Relaxed structures: I41/a CaMoO4(001) on I-42m Cu2WS4(001)

1 cell of CaMoO4(001) on 1 of Cu2WS4(001), with [010] along [100]; the film is strained by +3.6% and +3.6% in the plane and −2.8% along its normal. The learned potential PET-MAD placed the film on the substrate, for up to three pairs of terminations. DFT then relaxed up to 6 Å on each side of the interface, with the rest of the substrate held and the rest of the film rigid, and the same atoms of each slab alone.

The interface (7 Ca, 8 Cu, 7 Mo, 28 O, 16 S and 4 W atoms), relaxed in r2SCAN+rVV10:
70
Lattice="5.3975 0 0 0 5.3975 0 0 0 51.2" pbc="T T F"
S 1.407 1.408 6.555
S 3.988 3.987 6.555
W 2.698 2.698 7.842
Cu 2.697 0 7.854
Cu 0 2.694 7.858
S 3.982 1.41 9.141
S 1.409 3.984 9.141
S 1.288 1.288 11.673
S 4.109 4.109 11.673
W 0 0 12.961
Cu 2.699 0 12.961
Cu 0 2.699 12.961
S 4.109 1.288 14.25
S 1.288 4.109 14.25
S 1.411 1.411 16.725
S 3.987 3.987 16.725
Cu 2.699 0 18.014
Cu 0 2.699 18.014
W 2.699 2.699 18.014
S 3.987 1.411 19.302
S 1.411 3.987 19.302
S 1.305 1.282 21.808
S 4.101 4.1 21.808
Cu 0.004 2.691 23.096
W 0.004 5.389 23.083
Cu 2.703 5.389 23.12
S 4.129 1.28 24.384
S 1.276 4.1 24.384
O 1.81 1.547 26.3
O 3.593 3.821 26.3
Mo 2.703 2.683 27.288
Ca 0.006 5.383 27.275
O 4.016 1.767 28.152
O 1.392 3.601 28.153
O 1.442 0.838 28.992
O 3.969 4.53 28.993
Ca 0.005 2.683 29.926
Mo 2.705 5.382 29.933
O 3.5 1.243 30.905
O 1.911 4.122 30.904
O 0.814 1.244 31.722
O 4.597 4.121 31.725
Ca 2.705 2.684 32.694
Mo 0.006 5.383 32.696
O 4.143 0.798 33.666
O 1.27 4.577 33.663
O 1.268 1.878 34.471
O 4.144 3.496 34.47
Mo 0.005 2.684 35.441
Ca 2.707 5.384 35.442
O 4.596 1.421 36.412
O 0.815 3.942 36.414
O 1.898 1.422 37.221
O 3.513 3.943 37.218
Mo 2.705 2.684 38.191
Ca 0.006 5.382 38.19
O 3.969 1.878 39.159
O 1.445 3.497 39.162
O 1.438 0.784 39.989
O 3.971 4.588 39.987
Ca 0.006 2.687 40.983
Mo 2.704 5.382 40.95
O 3.548 1.253 41.889
O 1.858 4.117 41.892
O 0.906 1.312 42.789
O 4.497 4.064 42.782
Ca 2.701 2.685 43.576
Mo 5.395 5.388 43.663
O 4.231 0.861 44.629
O 1.154 4.518 44.637

The strained slab of I41/a CaMoO4(001) alone (7 Ca, 7 Mo and 28 O atoms), relaxed in r2SCAN+rVV10:
42
Lattice="5.3975 0 0 0 5.3975 0 0 0 32" pbc="T T F"
O 1.835 1.521 6.823
O 3.563 3.829 6.818
Mo 2.702 2.676 7.801
Ca 0.009 5.38 7.876
O 4.027 1.774 8.677
O 1.381 3.583 8.678
O 1.442 0.829 9.554
O 3.972 4.531 9.553
Ca 0.007 2.68 10.469
Mo 2.708 5.379 10.493
O 3.504 1.244 11.459
O 1.914 4.115 11.458
O 0.818 1.241 12.28
O 4.601 4.118 12.283
Ca 2.709 2.68 13.252
Mo 0.01 5.38 13.253
O 4.147 0.795 14.224
O 1.274 4.573 14.22
O 1.272 1.875 15.03
O 4.148 3.492 15.028
Mo 0.009 2.68 15.999
Ca 2.711 5.381 16
O 4.6 1.418 16.97
O 0.819 3.939 16.972
O 1.902 1.419 17.779
O 3.517 3.939 17.776
Mo 2.709 2.681 18.749
Ca 0.01 5.379 18.748
O 3.973 1.875 19.716
O 1.449 3.494 19.72
O 1.442 0.78 20.547
O 3.975 4.585 20.545
Ca 0.011 2.683 21.541
Mo 2.708 5.379 21.508
O 3.552 1.25 22.447
O 1.862 4.114 22.45
O 0.91 1.308 23.347
O 4.501 4.061 23.34
Ca 2.705 2.682 24.134
Mo 0.002 5.385 24.221
O 4.235 0.858 25.187
O 1.158 4.514 25.195
